Relaxed structures: P63/mmc Co(0001) on P6/mmm LaGa2(0001)

3 cells of Co(0001) on 1 of LaGa2(0001), with [01-10] along [11-20]; the film is strained by +0.3% and +0.3% in the plane and −0.3% along its normal. The learned potential PET-MAD placed the film on the substrate, for up to three pairs of terminations. DFT then relaxed up to 6 Å on each side of the interface, with the rest of the substrate held and the rest of the film rigid, and the same atoms of each slab alone.

The interface (Co18Ga6La3), relaxed in r2SCAN+rVV10:
27
Lattice="4.2831 0 0 -2.1416 3.7093 0 0 0 35.84" pbc="T T F"
La 0.001 0.001 6.583
Ga 2.144 1.233 8.491
Ga 0.003 2.468 8.518
La 0.008 0 10.83
Ga 2.142 1.236 12.977
Ga 0 2.473 12.977
La 0.01 0.004 15.25
Ga 2.155 1.24 17.244
Ga 0.013 2.477 17.244
Co 0.724 1.224 19.319
Co -1.419 2.482 19.321
Co 0.744 3.707 19.32
Co -0.699 1.239 21.265
Co 1.441 2.465 21.264
Co -0.691 3.708 21.264
Co 0.732 1.235 23.332
Co -1.409 2.473 23.332
Co 0.733 3.708 23.332
Co 1.448 0.001 25.291
Co -0.694 1.238 25.291
Co 1.448 2.474 25.291
Co 2.876 0.001 27.287
Co 0.734 1.238 27.287
Co -1.407 2.474 27.287
Co 1.448 0.001 29.282
Co -0.694 1.238 29.282
Co 1.448 2.474 29.282

The strained slab of P63/mmc Co(0001) alone (Co18), relaxed in r2SCAN+rVV10:
18
Lattice="4.2831 0 0 -2.1416 3.7093 0 0 0 23.04" pbc="T T F"
Co 0.732 1.232 6.569
Co -1.409 2.469 6.569
Co 0.732 3.705 6.569
Co -0.695 1.234 8.489
Co 1.447 2.47 8.489
Co -0.695 3.707 8.489
Co 0.734 1.234 10.553
Co -1.408 2.471 10.553
Co 0.734 3.707 10.553
Co 1.449 0.001 12.518
Co -0.693 1.237 12.518
Co 1.449 2.473 12.518
Co 2.877 0.001 14.513
Co 0.735 1.237 14.513
Co -1.407 2.473 14.513
Co 1.449 0.001 16.509
Co -0.693 1.237 16.509
Co 1.449 2.473 16.509

The interface (Co18Ga6La3), relaxed in r2SCAN+rVV10:
27
Lattice="4.2831 0 0 -2.1416 3.7093 0 0 0 38.4" pbc="T T F"
Ga 2.144 1.227 7.697
Ga 0.002 2.464 7.697
La -2.135 3.708 9.594
Ga 2.142 1.236 11.762
Ga 0 2.473 11.762
La 0.002 0.002 13.942
Ga -0.002 2.479 15.992
Ga 2.139 1.244 16.228
La 0.003 0.009 18.308
Co 2.121 1.246 20.743
Co -0.023 2.482 20.745
Co 4.258 0.01 20.912
Co 0.703 1.267 22.747
Co 2.798 0.003 22.751
Co 2.841 2.45 22.75
Co 4.261 0.012 24.787
Co 2.12 1.249 24.819
Co -0.021 2.485 24.818
Co 2.836 0.015 26.772
Co 0.694 1.252 26.772
Co 2.835 2.488 26.772
Co 4.263 0.015 28.767
Co 2.122 1.252 28.767
Co -0.02 2.488 28.767
Co 2.836 0.015 30.763
Co 0.694 1.252 30.763
Co 2.835 2.488 30.763
